Relaxed structures from a DFT study of interstitial O near the interface of amorphous HfO2 on amorphous In3GaZn2O8

They can include metastable forms and reference structures, such as a clean host or a free molecule. Learned potentials proposed many of the starting structures, and made any amorphous part.

A periodic cell (Ga20Hf80In60O321Zn40, charge +1, net moment 1 μB), relaxed in HSE06:
521
Lattice="11 11 0 -11 11 0 0 0 26.6804" pbc="T T T"
O 4.343 5.796 0.325
In 1.709 9.249 0.261
O 4.345 16.781 0.329
In 1.721 20.239 0.261
O -5.957 11.027 0.527
O 5.04 11.043 0.535
O -7.521 8.288 0.721
O 3.47 8.299 0.717
Ga 0.831 4.077 0.752
Ga 0.833 15.077 0.752
O -0.491 5.398 0.923
In -1.357 12.823 0.947
O -0.493 16.393 0.911
In -1.359 1.824 0.952
O 0.402 7.793 1.123
Zn -5.949 12.88 1.104
Zn 5.063 12.9 1.111
O 0.417 18.779 1.113
O -3.969 5.309 1.431
Zn -4.1 7.394 1.423
Zn 6.906 7.416 1.418
O -3.968 16.329 1.424
O -3.58 9.676 1.473
O 7.43 9.671 1.467
O -2.148 7.358 1.572
O -2.138 18.364 1.576
In -1.397 9.403 1.785
In -1.387 20.403 1.788
O 0.609 2.587 1.918
O 0.692 10.226 1.895
In -9.096 11.935 1.925
In 1.909 11.949 1.914
O 0.605 13.592 1.917
O 0.696 21.209 1.895
O 1.939 5.078 1.955
In -6.152 9.521 1.956
In 4.838 9.535 1.955
O 1.943 16.067 1.966
In 3.645 6.545 2.095
In 3.662 17.53 2.105
Zn -3.791 11.425 2.288
Zn 7.208 11.417 2.286
In -2.103 16.277 2.343
In -2.103 5.269 2.352
Ga 0.722 6.462 2.402
O -7.443 13.145 2.447
O 3.559 13.16 2.443
Zn -5.091 15.142 2.388
Ga 0.738 17.461 2.4
O -1.767 11.418 2.47
O 9.234 11.413 2.484
O -4.559 13.299 2.489
O 6.448 13.291 2.509
Zn 5.94 15.138 2.453
O 5.367 7.642 2.747
O -1.823 3.206 2.767
O -5.622 7.631 2.766
O -1.822 14.22 2.768
O -7.896 10.408 2.932
O 3.099 10.418 2.927
Zn 3.018 3.828 3.243
O 2.104 7.365 3.275
Zn 3.017 14.826 3.275
O 2.119 18.361 3.272
O 4.598 5.05 3.424
O -5.252 10.714 3.543
O 5.752 10.719 3.546
O 4.602 16.041 3.45
O -0.503 16.969 3.649
O -0.519 5.987 3.658
In 1.507 9.261 3.682
In 1.521 20.251 3.695
O -0.767 9.111 3.881
Zn -6.818 11.842 3.874
Zn 4.19 11.851 3.858
Zn -3.25 13.476 3.935
O -0.747 20.095 3.891
In 0.004 3.314 3.999
Zn 7.77 13.431 3.964
In 0.001 14.371 3.997
O -3.115 5.618 4.241
O -3.096 16.636 4.244
O 0.664 1.249 4.325
O 0.625 12.305 4.336
In -1.082 11.128 4.51
In 9.925 11.113 4.521
In 5.746 6.597 4.628
In -1.788 18.39 4.643
O 1.838 3.994 4.724
In -5.25 6.57 4.668
In -1.786 7.394 4.656
O 7.26 8.112 4.84
O 1.843 15.007 4.765
O -3.744 8.085 4.89
O -3.024 11.691 4.888
O 7.991 11.667 4.939
In -4.411 9.927 5.293
In 6.599 9.938 5.313
O 3.434 12.309 5.521
O -1.213 3.632 5.628
O -7.521 12.279 5.562
O -1.203 14.728 5.637
O 3.799 6.922 5.669
O 1.798 9.347 5.74
O -3.961 14.125 5.655
O 7.049 14.076 5.677
O 3.812 17.908 5.689
Ga -2.919 4.63 5.839
O -9.186 9.298 5.757
Ga -2.924 15.672 5.862
In 2.559 5.273 6.175
In 2.605 16.256 6.227
O -4.7 5.484 6.349
O 4.705 9.706 6.322
In -9.474 12.021 6.267
In 1.491 12.054 6.26
O -4.679 16.567 6.324
O -6.268 9.693 6.368
O -1.103 7.89 6.542
Ga -7.675 8.47 6.53
Ga 3.299 8.484 6.497
O -0.417 11.022 6.543
O 10.611 10.972 6.532
O -1.135 18.815 6.559
Zn -5.526 14.611 6.845
Ga 4.23 11.398 6.923
In -3.395 12.422 6.855
In 7.602 12.407 6.939
Zn 5.489 14.573 6.872
Zn 0.263 9.178 6.987
Ga -6.721 11.394 6.991
Zn 0.251 20.107 6.957
O 7.408 10.343 7.2
O -3.589 10.369 7.167
O 3.802 4.285 7.449
O -2.193 5.255 7.444
O -5.414 12.594 7.435
O 5.547 12.557 7.408
O 0.985 5.47 7.457
O 3.821 15.242 7.51
O 1.017 16.471 7.504
In -0.436 3.909 7.65
In -0.403 14.932 7.626
O -2.231 16.197 7.558
O 0.828 2.18 7.914
Ga -1.832 6.979 7.915
O -8.27 11.233 7.945
O 2.706 11.271 7.924
O 0.804 13.2 7.945
O -1.96 13.292 7.999
Ga -1.901 17.972 7.96
O -1.945 2.268 8.072
Zn -4.798 17.154 8.112
Zn -4.625 5.989 8.174
O 2.744 8.118 8.221
O 2.803 19.078 8.261
In 10.278 11.536 8.567
In -0.748 11.6 8.601
O -3.45 7.486 8.708
O 7.499 7.529 8.74
O -4.761 15.177 8.732
O 6.326 15.031 8.819
O 0.436 20.705 8.847
Zn 1.453 6.689 8.938
O 0.411 9.784 8.892
In -4.024 9.517 8.986
Zn 1.464 17.693 8.987
In 7.006 9.67 9.092
O -0.584 6.991 9.274
Zn 2.134 12.91 9.343
O -0.623 17.957 9.3
Zn 5.414 12.301 9.425
Zn -8.888 12.893 9.363
In 4.237 4.464 9.507
In -8.466 9.746 9.534
In 2.583 9.774 9.541
O -5.864 10.461 9.538
Zn -5.506 12.391 9.467
In -2.993 14.539 9.499
O 4.97 10.373 9.581
In 4.301 15.438 9.557
In -2.985 3.308 9.747
O 9.02 9.991 9.742
O -2.057 10.062 9.67
O 7.281 12.177 9.729
O -0.979 4.197 9.779
O -5.721 6.381 9.825
O 5.199 6.451 9.807
O 3.971 13.426 9.894
O -7.037 13.454 9.872
O -1 15.155 9.864
O -3.7 12.653 9.982
O 2.615 5.638 10.227
Ga -0.515 8.769 10.256
O 2.652 16.638 10.256
Ga -0.532 19.765 10.259
O -0.596 1.156 10.52
O -0.781 12.272 10.592
O 1.331 8.029 10.7
O -8.71 11.415 10.747
O 2.223 11.443 10.735
O 1.275 19.005 10.72
Ga -1.209 5.868 10.759
Ga -1.205 16.879 10.795
In 6.95 7.028 10.95
In -4.004 7.01 11.018
In 3.708 7.184 11.128
O -4.372 9.024 11.102
O 6.624 9.055 11.146
In 3.784 18.158 11.112
O 1.624 2.934 11.171
O -2.992 5.238 11.168
In -2.62 11.43 11.211
O 1.646 13.966 11.178
O -3.021 16.181 11.153
O -1.837 7.646 11.29
In 8.515 11.536 11.266
O -1.899 18.593 11.331
O -7.415 9.131 11.434
Ga -5.828 10.117 11.513
Ga 5.146 10.11 11.55
In -0.409 2.992 11.578
O 3.537 9.157 11.558
In -0.361 14.033 11.651
O -2.507 2.667 11.762
Zn 0.669 11.379 11.835
Zn -10.261 11.357 11.862
In -7.44 12.906 11.915
In 3.536 12.896 11.924
O -0.23 9.668 12.048
O 4.002 4.057 12.124
In 1.995 4.757 12.087
O 4.05 15.051 12.104
In 2.047 15.773 12.126
O -0.242 20.653 12.08
O -0.148 5.208 12.158
O -5.578 11.87 12.168
O 5.4 11.868 12.222
O -0.161 16.182 12.183
O -2.734 13.423 12.442
O -5.624 6.741 12.54
O 5.362 6.765 12.512
In 1.324 8.326 12.776
In 1.301 19.313 12.793
Zn -2.955 4.181 12.909
O -2.958 10.564 13.011
O 8.036 10.647 13.032
Zn -3.006 15.619 13.01
O 2.597 6.576 13.14
In -1.879 8.728 13.09
In -1.914 19.756 13.082
O -0.183 1.497 13.161
O -0.184 12.535 13.168
O 2.565 17.583 13.174
Ga 4.848 5.152 13.292
Ga 4.977 16.084 13.274
O -5.779 9.871 13.622
O -8.379 12.002 13.556
O 2.613 12.002 13.569
O -3.2 13.186 13.632
O 5.211 9.843 13.676
O -0.293 7.479 13.841
O 6.391 15.084 13.803
O -4.654 15.29 13.812
O 1.22 3.923 13.946
O -0.315 18.47 13.856
O -3.286 7.62 14.029
Zn 5.869 8.029 13.977
Zn -5.119 8.073 13.963
O 1.236 14.923 13.954
O -3.281 18.613 14.045
Hf -4.573 11.441 14.205
Hf 6.354 11.413 14.218
Zn -7.587 10.376 14.329
Zn 3.379 10.364 14.336
O -1.799 4.559 14.415
Hf -0.037 5.561 14.368
O -1.78 15.623 14.439
Hf 0.005 16.584 14.418
O -8.746 8.773 14.627
O 2.229 8.771 14.638
Hf 1.202 2.023 14.685
Zn 9.801 11.728 14.728
Hf 1.21 13.019 14.713
Zn -1.2 11.74 14.766
O 4.317 16.306 15.003
O 4.265 5.314 15.053
O 5.205 12.923 15.103
O -5.776 12.956 15.08
Hf 3.149 18.012 15.347
Hf 3.118 7.019 15.372
O -10.493 10.948 15.389
O 0.52 10.973 15.397
O -2.885 11.31 15.44
O 8.075 11.46 15.384
Zn -2.735 6.706 15.578
Zn -2.693 17.728 15.607
O -0.539 2.433 15.677
O -6.096 7.999 15.658
O 4.898 7.982 15.673
O -0.547 13.453 15.672
O 1.466 5.923 15.81
Hf -5.174 14.906 15.766
Hf 5.82 14.898 15.78
O 1.508 16.919 15.843
O -1.006 5.947 16.24
O -5.136 10.795 16.18
O 5.871 10.77 16.189
O -8.528 13.392 16.224
O 2.473 13.388 16.244
O -7.866 10.733 16.281
O 3.127 10.718 16.293
O -0.971 16.959 16.278
Hf -1.738 3.856 16.442
O -4.067 5.455 16.398
O -3.515 13.783 16.391
O 7.484 13.811 16.388
O -4.015 16.432 16.405
Hf -1.754 14.861 16.461
Hf 1.377 9.746 16.698
Hf -9.607 9.751 16.684
Hf -6.642 12.234 16.834
Hf 4.348 12.213 16.86
O -3.351 7.955 17.051
O 7.65 7.956 17.053
Hf 5.814 8.94 17.207
Hf -5.181 8.955 17.195
O 2.481 7.844 17.256
Hf -3.208 11.91 17.329
Hf 7.786 11.925 17.318
O -6.322 14.411 17.345
O 2.5 18.851 17.254
O -0.201 8.294 17.38
O 4.672 14.396 17.352
O -0.192 19.306 17.386
O 0.142 4.129 17.597
Hf 0.633 6.412 17.637
O 0.149 15.117 17.609
O -1.508 10.696 17.692
O 9.472 10.702 17.669
Hf 0.662 17.437 17.668
Hf 2.025 3.328 17.907
Hf 2.025 14.328 17.928
O -1.75 2.097 18.239
O -2.362 4.669 18.214
O -1.74 13.092 18.245
O -2.356 15.66 18.233
Hf -1.951 8.818 18.346
O -5.054 12.276 18.33
O 5.951 12.276 18.331
Hf -1.949 19.824 18.346
Hf -3.921 6.032 18.358
O -5.681 7.406 18.423
O 5.322 7.397 18.437
Hf -3.916 17.026 18.366
O -6.494 9.904 18.527
O 4.502 9.903 18.532
O -3.772 10.035 18.519
O 7.225 10.03 18.525
O -9.704 10.692 18.471
O 1.3 10.683 18.485
O 2.182 5.199 18.701
O -7.63 12.904 18.675
O 3.371 12.894 18.686
O 2.196 16.196 18.72
O 0.903 2.152 19.12
O 0.911 13.144 19.14
Hf -0.508 0.586 19.227
Hf -0.505 11.579 19.245
O -5.008 15.815 19.349
O 5.982 15.822 19.342
Hf -0.944 3.696 19.435
Hf -7.361 8.161 19.4
Hf 3.641 8.16 19.422
Hf -0.936 14.689 19.445
O -0.306 5.899 19.506
O -2.65 7.203 19.498
Hf -5.752 14.001 19.451
Hf 5.25 14.004 19.456
O -0.302 16.893 19.512
O -2.642 18.2 19.496
O 1.519 18.734 19.742
O 1.531 7.742 19.766
O -0.971 9.493 20.005
Hf -5.101 10.71 20.032
Hf 5.902 10.706 20.036
O -0.972 20.506 19.996
Hf -8.495 11.694 20.088
Hf 2.508 11.691 20.102
O -4.168 13.443 20.516
O 6.835 13.453 20.518
Hf 1.541 5.798 20.634
Hf 1.543 16.797 20.645
O -1.161 1.961 20.7
O -2.278 4.518 20.732
O 3.643 6.559 20.658
O -8.277 9.731 20.741
O -6.481 12.046 20.727
O 4.526 12.046 20.732
O -1.161 12.957 20.712
O -2.272 15.513 20.743
O 3.638 17.577 20.666
O 2.729 9.733 20.759
O -5.926 9.038 20.907
O 5.074 9.034 20.912
O 0.494 4.01 21.03
O -10.355 11.205 20.998
O 0.647 11.2 21.012
O 0.501 15.008 21.038
Hf -1.69 6.359 21.14
Hf -1.687 17.356 21.143
Hf 0.716 9.088 21.2
O -6.689 14.694 21.16
O 4.305 14.698 21.156
Hf 0.717 20.092 21.189
O -3.673 10.641 21.381
O 7.327 10.645 21.388
O -8.692 12.94 21.717
O 2.311 12.937 21.727
O 0.117 6.993 21.883
O 0.12 17.997 21.88
Hf -3.503 3.501 22.002
Hf -3.511 14.497 21.997
Hf 0.326 2.164 22.076
O -2.949 7.617 22.103
Hf 0.329 13.161 22.083
O -2.948 18.619 22.099
Hf 4.4 5.497 22.239
Hf 4.403 16.5 22.234
O -4.581 5.219 22.395
O -4.581 16.219 22.396
O 2.265 5.646 22.535
O 2.268 16.647 22.541
Hf -7.09 9.148 22.599
Hf 3.907 9.155 22.61
Hf -2.783 9.531 22.666
Hf 8.223 9.532 22.665
Hf -6.841 13.156 22.658
Hf 4.164 13.16 22.66
O 1.971 8.573 22.833
O -0.768 9.409 22.801
O 1.972 19.573 22.82
O -0.763 20.414 22.794
O -2.134 5.369 23.079
O -6.788 11.043 23.121
O 4.218 11.05 23.127
O -2.13 16.378 23.083
O -2.098 2.626 23.281
O -6.196 7.382 23.276
O 4.799 7.386 23.277
O -4.802 13.367 23.263
O 6.203 13.37 23.264
O -2.103 13.63 23.28
O 4.042 4.055 23.645
O 4.045 15.059 23.641
O 0.606 0.69 23.719
O 0.603 11.688 23.722
O 0.43 3.261 23.818
Hf -3.726 6.593 23.804
Hf 1.354 6.873 23.822
O 0.43 14.26 23.82
Hf -3.723 17.594 23.802
Hf 1.359 17.879 23.825
O -2.376 10.921 24.246
O -3.71 8.653 24.267
O 7.298 8.652 24.266
O 8.627 10.918 24.25
Hf -1.278 4.224 24.553
O -7.785 12.83 24.565
O 3.216 12.838 24.566
Hf -1.279 15.223 24.552
Hf -0.482 10.258 24.688
Hf -3.455 12.708 24.672
Hf 7.546 12.709 24.674
Hf -0.475 21.26 24.686
O -7.248 9.209 24.849
O -0.057 5.919 24.914
O 3.754 9.22 24.851
O -4.858 11.203 24.943
O 6.148 11.201 24.947
O -0.057 16.922 24.907
O -5.233 5.814 25.005
O 5.765 5.818 25.001
O 2.817 6.318 25.045
O 2.817 17.317 25.05
O 0.591 8.515 25.242
O 0.599 19.517 25.238
Hf 1.176 1.914 25.256
Hf -6.867 11.123 25.264
Hf 4.139 11.134 25.27
Hf 1.175 12.912 25.258
O -2.956 3.513 25.487
O -2.574 6.252 25.484
O -2.958 14.512 25.487
O -2.576 17.252 25.488
Hf 3.851 4.356 25.61
Hf -6.5 7.4 25.59
Hf 4.498 7.408 25.586
Hf 3.852 15.347 25.607
Hf -3.699 9.902 26.076
Hf 7.312 9.901 26.071
O -0.143 0.584 26.19
O -0.4 3.132 26.212
O -1.697 9.16 26.219
O -0.143 11.58 26.192
O -0.401 14.128 26.208
O -1.687 20.158 26.218
O 2.168 3.519 26.283
Zn -4.238 4.689 26.307
O 2.166 14.518 26.283
Zn -4.227 15.705 26.3
Hf -0.969 7.118 26.364
O -5.737 14.219 26.435
O 5.27 14.197 26.403
Hf -0.962 18.116 26.361
O -8.617 11.295 26.508
O 2.382 11.302 26.505
O -4.951 8.312 26.559
O 6.047 8.322 26.551
O -3.041 11.967 26.626
O 7.962 11.967 26.63
